Relaxed structures: amorphous SiO2/HfO2 with an oxide layer of 75% Te and 25% Ti

Each slab has the added oxide between SiO2 below and HfO2 above. Learned potentials melted, quenched and relaxed it. DFT then relaxed only its middle, for up to 12 steps.

A slab (Hf24O112Si24Te6Ti2), relaxed in r2SCAN:
168
Lattice="10.5 0 0 0 10.5 0 0 0 30" pbc="T T F"
O 0.84 8.941 5.225
O 9.098 7.178 5.467
O 5.346 7.885 5.544
O 3.725 9.862 5.488
O 8.989 4.465 5.73
O 6.382 10.398 5.679
O 1.665 0.791 5.792
O 8.192 1.866 5.885
O 4.191 5.452 5.92
O 6.791 5.821 5.945
Si 2.143 9.735 5.929
O 2.261 3.598 5.956
Si 9.937 8.491 6.004
Si 5.168 9.394 6.112
O 8.937 9.77 6.094
Si 8.383 5.905 6.214
Si 5.375 6.476 6.343
Si 7.77 0.373 6.393
Si 1.586 2.216 6.554
Si 9.028 3.075 6.581
Si 2.922 4.879 6.748
O 0.037 2.566 6.76
O 1.899 6.135 6.987
O 2.336 8.826 7.29
O 10.449 7.977 7.458
O 5.347 9.317 7.74
O 8.534 5.994 7.839
Si 1.474 7.513 7.767
O 2.355 1.893 7.94
O 5.153 6.781 7.94
O 7.542 0.557 7.988
O 8.458 3.424 8.079
O 3.437 4.273 8.179
Si 8.52 4.809 8.95
Si 5.214 8.133 8.855
Si 2.932 2.97 8.994
O 1.575 7.195 9.325
O 9.691 0.391 9.548
Si 8.067 0.539 9.511
O 9.954 4.812 9.674
O 3.926 8.589 9.671
O 1.79 3.667 9.92
O 1.735 10.117 9.91
O 3.932 2.193 9.964
O 6.297 7.756 10.02
O 7.414 4.917 10.1
O 7.367 1.763 10.324
O 7.584 9.794 10.386
Si 0.238 10.163 10.567
Si 0.612 4.431 10.713
Si 2.961 9.35 10.679
Si 1.105 7.404 10.871
O 10.424 8.566 10.862
Si 6.955 8.613 11.234
O 0.97 5.878 11.406
Si 3.772 1.611 11.471
O 3.721 10.496 11.504
O 2.34 8.174 11.624
Si 7.206 4.841 11.707
Si 6.813 1.956 11.839
O 0.154 3.337 11.813
O 0.329 0.625 11.871
O 5.683 5.398 11.853
O 5.206 1.964 12.112
O 8.121 8.003 12.175
O 2.488 2.161 12.269
O 7.357 3.366 12.302
O 5.783 9.034 12.309
Si 0.857 2.034 12.507
O 8.389 5.557 12.572
O 7.324 0.771 12.837
Te 4.69 5.984 13.4
O 10.441 7.117 13.736
Te 8.351 7.001 13.799
Te 5.999 10.257 13.797
O 0.494 2.087 14.053
O 4.562 4.301 14.169
O 6.259 6.631 14.175
O 2.282 5.393 14.652
O 7.351 9.369 14.663
O 2.757 8.233 15.163
O 8.522 2.939 15.315
Te 0.896 6.477 15.298
Ti 10.281 3.103 15.42
O 10.217 4.978 15.354
Ti 3.361 3.987 15.713
O 4.462 2.41 16.053
O 5.077 9.551 16.245
O 1.786 3.104 16.309
O 9.201 8.818 16.614
O 2.562 0.214 16.696
O 6.859 1.065 16.772
Te 3.325 8.965 16.752
Hf 7.297 9.344 16.819
O 4.07 5.085 16.88
O 6.783 7.404 16.975
O 9.981 2.221 17.137
O 7.771 4.809 17.136
Hf 7.97 2.801 17.253
Te 4.916 1.434 17.564
Hf 1.386 1.629 17.788
Si 7.419 6.208 17.842
O 5.951 2.906 18.336
Hf 9.96 8.52 18.425
O 0.946 7.259 18.633
O 3.192 2.058 18.68
O 8.657 6.867 18.729
O 7.809 9.768 18.707
O 0.705 10.291 18.725
Hf 4.401 5.269 18.867
O 2.526 4.739 19.111
O 6.448 5.841 19.122
O 0.758 2.749 19.433
O 8.287 2.928 19.427
O 3.746 6.926 19.623
Hf 1.919 6.518 20.213
Hf 6.458 3.025 20.407
O 4.571 3.775 20.36
O 9.641 8.846 20.422
Hf 2.629 3.131 20.502
O 9.522 5.067 20.732
Hf 7.996 6.347 20.702
Hf 7.982 10.041 20.699
Hf 9.837 3.107 20.765
Hf 0.746 10.156 20.765
O 9.582 0.934 20.947
O 6.714 1.192 21.118
O 1.827 1.307 21.228
O 7.161 8.225 21.18
O 1.596 8.331 21.177
O 1.561 4.665 21.289
O 6.949 4.728 21.282
O 8.258 3.011 22.848
O 8.261 6.497 22.848
O 8.256 9.999 22.847
O 3.01 3 22.857
O 3.011 6.506 22.855
O 3.008 10.003 22.856
O 0.484 3.005 23.043
O 5.732 3.005 23.043
O 0.487 6.505 23.047
O 5.735 6.503 23.041
O 0.481 10.005 23.042
O 5.73 10.005 23.044
Hf 1.601 1.254 23.338
Hf 6.847 1.254 23.331
Hf 1.604 4.754 23.339
Hf 6.855 4.754 23.334
Hf 1.603 8.255 23.34
Hf 6.85 8.254 23.33
Hf 4.269 3.002 24.439
Hf 9.516 3.004 24.432
Hf 4.271 6.502 24.436
Hf 9.516 6.502 24.434
Hf 4.266 10.002 24.439
Hf 9.514 10.002 24.431
O 2.975 1.253 24.81
O 8.224 1.255 24.796
O 2.98 4.755 24.808
O 8.227 4.756 24.809
O 2.978 8.255 24.812
O 8.226 8.251 24.8
O 0.165 1.254 24.86
O 5.417 1.254 24.863
O 0.169 4.752 24.862
O 5.422 4.753 24.861
O 0.166 8.255 24.864
O 5.42 8.252 24.86

A slab (Hf24O112Si24Te6Ti2), relaxed in r2SCAN:
168
Lattice="10.5 0 0 0 10.5 0 0 0 30" pbc="T T F"
O 9.739 0.756 5.317
O 1.187 9.284 5.447
O 9.006 8.667 5.645
O 8.738 3.546 5.744
O 8.251 6.157 5.728
Si 10.173 9.781 5.903
O 3.973 8.956 6.046
O 2.245 6.961 6.104
O 6.047 0.08 6.162
Si 9.345 2.083 6.228
O 5.645 2.652 6.253
O 3.972 4.904 6.253
O 6.487 8.022 6.315
Si 2.411 8.58 6.318
Si 8.047 7.609 6.442
Si 8.325 4.835 6.665
Si 5.438 9.182 6.721
O 3.032 2.526 6.771
O 0.265 2.458 6.894
Si 4.377 3.445 6.885
Si 6.451 1.424 6.965
Si 2.793 5.747 7.032
O 8.058 1.578 7.088
Si 1.647 2.975 7.526
O 1.712 4.614 7.504
O 6.914 4.845 7.512
O 10.213 9.863 7.524
O 9.506 5.06 7.778
O 2.159 9.079 7.854
O 8.411 7.379 8.051
O 3.34 6.514 8.344
O 4.755 3.789 8.445
O 0.404 7.352 8.447
O 5.422 9.258 8.364
O 5.941 1.275 8.498
Si 0.667 8.96 8.468
Si 9.608 6.411 8.676
Si 6.05 4.673 8.893
O 1.731 2.239 8.955
Si 5.179 0.089 9.308
O 5.624 6.148 9.441
O 3.623 0.509 9.547
Si 4.077 6.473 9.751
O 0.606 9.412 9.979
O 6.843 3.985 10.121
Si 2.571 1.575 10.15
O 9.642 6.011 10.255
O 3.454 5.276 10.623
O 3.792 7.803 10.628
O 5.819 10.433 10.764
O 3.28 2.742 11.004
O 1.511 0.967 11.204
O 1.065 4.346 11.241
Si 0.271 5.767 11.414
O 1.403 6.91 11.366
Si 0.967 9.98 11.437
Si 2.685 4.158 11.454
Si 6.767 3.72 11.747
O 6.905 2.101 11.913
Si 2.722 7.712 11.862
Si 6.333 0.605 12.14
O 2.159 9.18 12.204
O 10.097 9.945 12.232
O 5.413 4.357 12.37
O 8.052 4.359 12.523
O 7.468 10.061 12.632
O 10.089 5.886 12.887
O 2.894 4.392 13.06
O 3.48 7.038 13.137
O 5.128 0.715 13.224
Si 8.904 9.67 13.279
Te 8.301 6.123 13.506
Te 4.306 5.416 13.816
O 8.931 8.184 13.885
O 9.156 0.349 14.402
Te 10.254 2.605 14.444
O 1.377 1.784 14.699
Si 4.914 1.109 14.787
O 4.066 2.47 15.067
O 8.619 5.362 15.173
O 6.397 1.45 15.437
O 3.192 5.234 15.419
O 4.203 10.333 15.526
O 0.54 3.995 15.611
O 9.147 2.355 16.023
Hf 8.073 0.372 16.12
Hf 2.508 3.193 16.072
O 1.789 7.961 16.252
O 6.706 9.488 16.378
Te 1 9.616 16.365
O 4.609 7.689 16.646
O 9.575 9.552 16.818
Ti 4.955 9.402 16.928
Hf 9.386 4.389 16.959
Hf 3.098 6.395 17.168
O 2.184 1.75 17.29
Te 5.963 2.507 17.589
O 3.54 4.283 17.753
O 4.842 1.011 17.92
O 7.535 1.347 17.868
O 1.338 5.985 17.867
O 9.376 6.162 17.851
O 7.642 4.143 17.998
Te 8.254 7.755 18.011
O 1.341 9.802 18.205
O 0.004 3.888 18.547
O 3.919 9.398 18.65
Hf 2.853 0.88 18.921
O 7.316 9.375 18.962
O 3.641 6.526 19.144
O 9.706 8.097 19.259
O 6.145 2.637 19.54
Hf 0.351 6.187 19.488
O 7.365 6.855 19.484
O 0.66 1.231 19.688
Hf 3.659 4.453 19.84
Hf 7.401 0.877 19.904
O 3.159 2.54 19.874
Hf 7.402 4.368 20.008
Hf 0.356 9.637 20.064
O 1.465 7.755 20.228
Hf 3.447 8.291 20.222
O 8.632 2.57 20.303
Hf 0.085 2.994 20.274
Ti 6.791 8.427 20.532
O 1.773 4.931 20.562
O 5.538 4.941 20.602
O 9.24 5.146 20.621
O 2.302 10.142 20.64
O 5.88 10.347 20.707
O 9.018 10.387 20.686
O 5.295 7.704 20.827
O 0.271 3.819 22.288
O 3.796 3.82 22.291
O 7.284 3.817 22.294
O 0.286 9.07 22.287
O 3.806 9.071 22.284
O 7.296 9.068 22.289
O 0.287 1.097 22.48
O 3.791 1.099 22.477
O 7.29 1.099 22.486
O 0.288 6.345 22.486
O 3.794 6.346 22.487
O 7.29 6.348 22.492
Hf 2.039 5.239 22.771
Hf 5.542 5.233 22.78
Hf 9.036 5.232 22.777
Hf 2.04 10.488 22.764
Hf 5.542 10.484 22.768
Hf 9.038 10.483 22.77
Hf 0.283 2.57 23.871
Hf 3.788 2.569 23.872
Hf 7.286 2.57 23.879
Hf 0.292 7.822 23.872
Hf 3.797 7.824 23.872
Hf 7.294 7.824 23.879
O 2.03 3.869 24.238
O 2.047 9.122 24.235
O 5.547 9.12 24.247
O 9.043 9.119 24.249
O 2.037 1.429 24.289
O 5.533 1.424 24.295
O 9.038 1.424 24.297
O 5.535 3.867 24.257
O 9.029 3.867 24.255
O 2.043 6.682 24.295
O 5.541 6.678 24.303
O 9.045 6.677 24.301

A slab (Hf24O112Si24Te6Ti2), relaxed in r2SCAN:
168
Lattice="10.5 0 0 0 10.5 0 0 0 30" pbc="T T F"
O 8.508 2.124 5.42
O 8 7.351 5.431
O 0.157 7.94 5.388
O 2.84 7.321 5.47
O 0.565 1.267 5.575
O 5.411 6.386 5.635
O 2.162 9.77 5.584
O 5.884 2.443 5.66
O 3.276 1.653 5.791
O 7.429 4.682 5.788
O 9.048 9.944 5.786
Si 1.643 8.293 5.967
Si 9.2 8.319 6.037
Si 9.534 1 6.053
Si 7.337 3.072 6.094
Si 6.974 6.236 6.107
Si 1.981 0.748 6.2
Si 3.934 6.487 6.329
Si 4.66 1.943 6.609
O 3.195 5.057 6.554
O 4.979 0.571 7.425
O 9.196 7.953 7.64
O 1.437 8.235 7.564
O 9.583 1.3 7.656
O 7.467 2.858 7.702
O 4.41 3.12 7.699
O 7.012 6.582 7.708
O 1.915 0.639 7.845
Si 3.121 4.091 7.842
O 4.149 7.168 7.771
O 1.792 3.168 7.974
O 7.395 0.229 8.272
Si 8.22 1.629 8.46
Si 5.835 0.018 8.678
Si 8.152 7.243 8.668
Si 1.863 1.843 8.937
O 5.353 9.026 9.046
O 3.129 4.947 9.194
Si 4.302 7.816 9.23
Si 1.407 8.289 9.151
O 8.671 6.026 9.614
O 0.907 6.852 9.73
O 7.691 8.382 9.729
O 2.922 8.524 9.687
O 3.207 1.891 9.875
O 8.475 2.144 9.944
O 0.46 9.397 9.866
O 5.769 0.948 9.994
O 0.668 1.804 10.011
O 4.621 6.635 10.355
Si 3.627 5.342 10.668
Si 8.616 5.775 11.227
O 4.19 3.948 11.333
Si 0.976 6.585 11.339
Si 7.7 8.604 11.345
Si 3.577 2.415 11.381
Si 8.372 2.703 11.454
O 8.008 4.294 11.529
Si 0.171 9.367 11.483
Si 6.048 0.767 11.577
Si 0.71 1.767 11.64
O 2.377 5.812 11.611
O 10.161 5.741 11.766
O 9.082 9.339 11.75
O 6.513 9.679 11.788
O 7.772 7.038 11.893
O 0.757 0.223 12.136
O 4.61 1.376 12.133
O 7.209 1.777 12.118
O 2.112 2.451 12.138
O 9.845 2.49 12.135
O 0.912 8.044 12.067
Te 0.844 4.042 14.886
Te 2.071 0.529 15.064
O 0.758 1.898 15.062
O 0.526 5.993 15.308
O 0.933 9.593 15.342
O 9.557 3.967 15.551
O 6.507 8.291 15.657
Te 5.126 7.062 15.914
Te 9.302 5.973 16.197
O 2.014 3.984 16.323
O 5.999 5.531 16.535
O 2.759 0.588 16.805
O 8.071 10.312 16.753
Te 8.268 1.652 16.864
O 9.92 7.772 17.171
O 2.305 7.926 17.221
Te 0.846 9.015 17.5
O 5.034 7.76 17.686
Hf 7.064 8.876 17.796
O 9.636 5.342 17.911
O 9.73 1.558 18.019
O 6.808 1.9 18.013
O 7.528 6.936 17.997
Ti 2.532 4.313 18.096
O 3.886 5.612 18.064
O 3.54 2.858 18.337
Ti 5.929 5.913 18.593
Hf 3.25 0.923 18.786
O 1.677 5.787 19.063
Hf 3.147 7.287 19.123
O 6.088 9.736 19.175
Hf 9.302 6.922 19.291
O 8.61 8.851 19.31
O 3.557 9.448 19.266
O 1.25 3.477 19.445
O 5.605 4.294 19.472
O 0.984 8.317 19.468
O 1.563 0.789 19.768
Hf 10.313 2.15 19.893
O 8.412 3.041 19.871
Hf 6.408 2.34 19.97
O 5.084 6.803 19.995
O 7.667 6.005 20.169
O 4.622 1.222 20.265
O 10.095 5.838 20.844
Hf 4.981 9.782 20.902
O 9.977 0.547 21.024
Hf 1.421 4.881 20.966
O 7.083 0.857 21.062
O 2.983 6.234 21.093
Hf 1.194 9.681 21.068
Hf 8.306 9.79 21.135
Hf 8.483 4.544 21.198
Hf 4.657 5.048 21.232
O 3.198 3.73 21.523
O 10.283 3.42 21.606
O 6.536 3.688 21.643
O 6.609 8.74 21.65
O 3.101 9.028 21.635
O 10.063 8.631 21.659
O 1.379 4.728 23.264
O 4.877 4.734 23.261
O 8.378 4.729 23.259
O 1.38 9.976 23.263
O 4.878 9.983 23.259
O 8.375 9.979 23.26
O 1.377 2.199 23.455
O 4.877 2.206 23.454
O 8.378 2.202 23.456
O 1.377 7.449 23.457
O 4.877 7.456 23.46
O 8.378 7.451 23.45
Hf 3.127 3.319 23.745
Hf 6.628 3.32 23.742
Hf 10.129 3.316 23.745
Hf 3.126 8.568 23.747
Hf 6.628 8.57 23.743
Hf 10.128 8.565 23.742
Hf 1.377 0.729 24.847
Hf 4.877 0.733 24.844
Hf 8.376 0.731 24.845
Hf 1.377 5.979 24.849
Hf 4.877 5.983 24.848
Hf 8.377 5.982 24.842
O 3.128 4.687 25.22
O 6.628 4.688 25.216
O 10.127 4.686 25.216
O 3.128 9.937 25.22
O 6.628 9.938 25.218
O 10.126 9.935 25.214
O 3.126 1.879 25.271
O 6.626 1.88 25.269
O 10.127 1.877 25.274
O 3.125 7.129 25.275
O 6.63 7.13 25.27
O 10.124 7.128 25.271

A slab (Hf24O112Si24Te6Ti2), relaxed in r2SCAN:
168
Lattice="10.5 0 0 0 10.5 0 0 0 30" pbc="T T F"
O 0.076 7.246 5.251
O 2.615 6.814 5.427
O 3.907 4.44 5.832
O 7.717 6.801 5.781
O 5.443 2.107 5.918
O 1.752 9.341 5.893
O 6.523 4.466 5.969
Si 1.427 7.761 6.003
O 3.986 0.092 6.077
O 5.176 6.732 6.069
Si 9.23 7.217 6.181
Si 3.738 6.014 6.26
O 6.92 10.473 6.263
Si 5.208 3.607 6.395
O 9.103 8.836 6.366
Si 6.545 5.991 6.536
Si 5.449 0.635 6.597
Si 2.524 10.424 6.825
Si 8.323 10.082 7.034
O 1.488 1.186 7.051
O 9.348 0.839 7.236
O 9.539 5.99 7.225
O 10.342 3.313 7.265
O 1.266 7.563 7.62
Si 0.108 1.765 7.745
O 3.376 6.123 7.845
O 5.057 3.62 8.011
Si 10.142 4.735 8.045
O 5.37 0.556 8.217
O 6.45 5.825 8.187
O 2.964 9.984 8.344
O 7.96 9.428 8.46
Si 2.001 6.512 8.616
O 1.083 5.178 8.656
Si 5.653 4.68 9.074
Si 4.172 0.146 9.222
O 0.228 1.744 9.348
O 9.238 4.712 9.403
O 9.123 7.32 9.761
Si 8.155 8.606 9.819
O 2.552 7.073 10.019
O 6.574 3.774 10.073
O 4.587 5.375 10.066
O 3.593 1.311 10.167
O 4.657 9.519 10.254
O 6.757 8.016 10.366
Si 9.366 5.9 10.532
O 8.745 9.728 10.808
Si 0.372 1.988 10.945
Si 3.629 6.297 10.979
O 0.363 5.996 11.145
O 6.357 1.291 11.231
O 1.788 2.739 11.25
Si 5.513 8.578 11.208
Si 6.131 2.959 11.387
Si 3.272 2.154 11.512
O 9.642 2.774 11.578
O 0.384 0.515 11.676
O 4.537 3.162 11.667
O 4.572 7.382 11.74
O 8.428 5.585 11.811
O 2.757 5.436 12.036
Si 9.617 10.115 12.083
Si 1.206 5.681 12.499
O 6.144 9.375 12.505
O 7.025 3.195 12.7
Hf 8.942 4.036 12.937
O 10.028 8.79 12.86
Te 6.673 0.643 13.009
O 3.212 1.386 12.965
O 8.558 0.445 13.059
O 0.419 4.554 13.33
O 1.305 6.99 13.458
Si 0.331 8.09 14.085
Si 3.28 1.877 14.525
O 2.861 3.47 14.656
O 4.877 1.748 14.912
O 8.618 4.005 14.882
O 1.15 9.161 14.912
O 9.654 7.389 15.015
Te 7.975 8.209 15.534
O 2.46 1.033 15.611
O 5.682 9.609 15.717
O 7.298 1.215 16.05
Te 1.615 3.953 16.052
O 7.285 6.577 16.079
O 10.158 0.595 16.379
O 1.991 5.764 16.417
Te 5.487 0.771 16.457
Hf 8.172 4.777 16.576
Hf 1.442 10.06 16.621
O 3.202 9.045 16.978
Ti 8.781 1.316 17.156
Te 3.92 7.349 17.177
O 8.374 8.898 17.216
O 6.558 3.81 17.253
O 9.916 5.451 17.319
O 2.756 3.339 17.405
O 0.464 8.368 17.451
O 9.185 3.018 17.608
Hf 0.813 6.535 18.144
O 5.358 7.631 18.394
O 2.83 7.021 18.745
O 0.82 10.484 18.746
O 8.454 0.516 18.835
O 4.596 5.2 18.868
Hf 9.648 9.142 18.885
O 8.019 5.283 18.959
Hf 6.276 4.096 19.141
O 1.073 4.624 19.137
O 4.464 10.377 19.087
Te 6.136 9.343 19.31
Hf 2.996 3.942 19.367
Hf 9.697 3.968 19.405
O 10.09 7.274 19.627
O 4.839 2.781 19.665
O 7.923 8.41 19.912
O 7.647 2.845 20.094
O 2.487 2.224 20.25
O 10.043 2.263 20.399
Hf 4.5 6.545 20.446
Hf 1.043 0.827 20.543
Hf 4.285 1.099 20.582
Ti 8.283 1.267 20.634
Hf 8.244 6.533 20.561
O 5.42 8.343 20.736
O 6.431 0.331 20.864
O 6.282 5.541 20.875
O 3.074 5.193 20.99
O 9.742 10.297 20.974
O 9.557 5.086 21.06
O 2.731 10.358 21.119
O 1.038 1.191 22.693
O 4.528 1.191 22.693
O 8.034 1.186 22.691
O 1.041 6.438 22.674
O 4.524 6.439 22.675
O 8.034 6.433 22.672
O 1.036 3.909 22.886
O 4.536 3.91 22.886
O 8.036 3.904 22.877
O 1.039 9.163 22.876
O 4.534 9.163 22.876
O 8.036 9.159 22.869
Hf 2.786 5.026 23.165
Hf 6.287 5.021 23.16
Hf 9.786 5.02 23.16
Hf 2.786 10.282 23.174
Hf 6.286 10.277 23.168
Hf 9.787 10.276 23.169
Hf 1.036 2.439 24.28
Hf 4.536 2.44 24.28
Hf 8.036 2.437 24.276
Hf 1.038 7.686 24.261
Hf 4.534 7.688 24.261
Hf 8.036 7.685 24.256
O 6.286 1.141 24.646
O 9.786 1.139 24.648
O 2.784 6.394 24.639
O 6.284 6.392 24.626
O 9.787 6.389 24.628
O 2.785 1.144 24.656
O 2.786 3.588 24.699
O 6.289 3.586 24.698
O 9.782 3.584 24.698
O 2.786 8.836 24.692
O 6.288 8.832 24.688
O 9.785 8.829 24.686

A slab (Hf24O112Si24Te6Ti2), relaxed in r2SCAN:
168
Lattice="10.5 0 0 0 10.5 0 0 0 30" pbc="T T F"
O 3.533 9.895 5.347
O 1.272 0.677 5.436
O 3.287 2.171 5.403
O 3.229 7.18 5.697
O 9.991 2.781 5.79
O 2.45 4.68 5.914
Si 2.821 0.724 5.95
O 9.232 0.253 6.139
O 5.011 3.895 6.091
Si 0.002 1.269 6.197
O 7.404 2.807 6.246
Si 3.462 3.5 6.31
Si 3.416 8.642 6.378
Si 2.376 6.126 6.608
Si 8.826 3.444 6.718
O 8.62 5.064 6.817
O 0.836 6.633 6.77
Si 6.089 3.212 7.094
O 1.993 8.897 7.173
O 4.726 8.61 7.311
O 7.237 9.408 7.265
Si 8.752 9.887 7.439
O 6.768 6.92 7.51
O 3.221 0.674 7.556
O 9.786 8.64 7.611
Si 0.744 7.982 7.7
O 0.48 1.343 7.757
O 5.498 1.942 7.916
O 3.233 3.182 7.909
Si 7.53 5.58 7.933
Si 6.188 8.374 7.928
O 6.457 4.384 8.145
O 3.021 6.167 8.123
O 9.069 2.975 8.26
Si 3.953 1.817 8.458
O 8.807 0.345 8.758
Si 9.789 1.639 8.817
O 8.51 5.969 9.203
O 1.109 7.611 9.236
Si 1.927 6.213 9.445
O 6.307 8.216 9.517
O 0.62 5.191 9.724
O 5.714 0.073 10.116
O 3.969 1.832 10.088
O 10.301 1.856 10.312
Si 9.565 5.402 10.291
O 2.907 6.208 10.708
Si 5.74 9.072 10.724
O 6.416 2.651 10.772
O 8.773 4.089 10.845
Si 5.346 1.438 10.889
O 4.298 8.476 11.145
O 9.654 6.385 11.62
Si 7.622 3.307 11.653
Si 3.839 7.028 11.759
Si 10.048 1.76 11.908
O 5.247 6.203 11.998
O 6.785 9.145 11.965
O 8.448 2.048 12.289
O 10.476 0.335 12.452
O 5.274 1.01 12.493
O 0.425 2.923 12.642
O 6.928 4.274 12.766
O 3.012 7.162 13.111
Si 5.835 5.388 13.255
O 0.034 8.293 13.315
Te 10.451 6.488 13.367
Te 6.418 10.266 13.496
O 2.723 9.767 13.897
O 4.624 4.643 14.014
O 5.278 8.913 14.069
Hf 0.711 10.107 14.139
Si 0.943 2.916 14.19
O 2.274 3.827 14.235
O 6.459 6.292 14.436
O 8.922 6.441 14.481
O 1.265 1.466 14.762
Te 3.494 8.366 14.829
O 10.323 3.719 15.052
Si 3.481 4.362 15.126
O 9.539 0.067 15.236
O 5.582 0.907 15.284
Si 7.672 6.172 15.518
Te 6.083 2.717 15.716
O 1.276 8.723 15.799
O 4.256 3.184 16.018
O 2.979 5.441 16.205
O 7.594 4.687 16.308
O 4.031 9.377 16.446
Ti 9.728 4.005 16.752
O 7.423 7.129 16.806
Ti 9.083 0.43 16.867
O 8.653 2.267 16.988
O 9.689 5.698 17.002
O 7.423 9.983 16.973
Hf 5.377 10.478 17.241
O 6.136 2.084 17.491
Te 1.307 9.134 17.663
O 9.875 9.304 17.669
O 0.967 3.843 17.763
O 0.375 1.018 18.116
Hf 2.502 5.686 18.163
O 1.193 7.327 18.233
Te 1.982 2.274 18.289
Hf 7.883 5.808 18.358
O 3.996 0.713 18.485
O 3.895 6.99 18.512
O 3.381 3.932 18.821
O 9.061 4.043 18.773
Hf 7.935 8.929 18.791
O 9.153 7.282 18.934
O 8.462 0.524 19.01
Hf 7.727 2.478 18.987
O 6.544 4.356 19.122
O 5.987 9.649 19.121
O 6.749 7.223 19.435
O 1.197 2.329 20.043
O 1.233 5.588 19.988
O 0.901 9.279 20.003
Hf 4.901 7.474 20.116
Hf 10.188 0.413 20.153
O 6.213 2.004 20.195
Hf 4.896 3.791 20.203
Hf 0.1 7.35 20.226
Hf 4.816 0.473 20.27
Hf 10.42 4.067 20.317
O 9.135 2.295 20.691
O 8.95 9.218 20.671
O 3.776 2.164 20.789
O 4.226 5.659 20.759
O 9.252 5.658 20.817
O 3.94 9.156 20.751
O 5.074 0.432 22.366
O 10.326 0.423 22.381
O 5.075 3.93 22.367
O 10.328 3.924 22.383
O 5.076 7.431 22.363
O 10.328 7.426 22.384
O 2.547 0.426 22.562
O 7.8 0.436 22.573
O 2.55 3.93 22.565
O 7.802 3.932 22.572
O 2.547 7.429 22.561
O 7.804 7.434 22.572
Hf 3.667 2.179 22.848
Hf 3.666 5.681 22.847
Hf 3.666 9.179 22.845
Hf 8.918 2.182 22.867
Hf 8.919 5.682 22.868
Hf 8.918 9.185 22.866
Hf 1.085 0.425 23.961
Hf 6.326 0.434 23.955
Hf 1.087 3.926 23.962
Hf 6.328 3.933 23.955
Hf 1.086 7.427 23.962
Hf 6.328 7.434 23.952
O 5.037 2.186 24.323
O 10.295 2.176 24.336
O 5.035 5.686 24.322
O 10.291 5.675 24.341
O 5.035 9.184 24.319
O 10.291 9.183 24.34
O 2.237 2.176 24.38
O 7.478 2.186 24.39
O 2.233 5.681 24.38
O 7.475 5.684 24.385
O 2.235 9.174 24.38
O 7.475 9.185 24.386
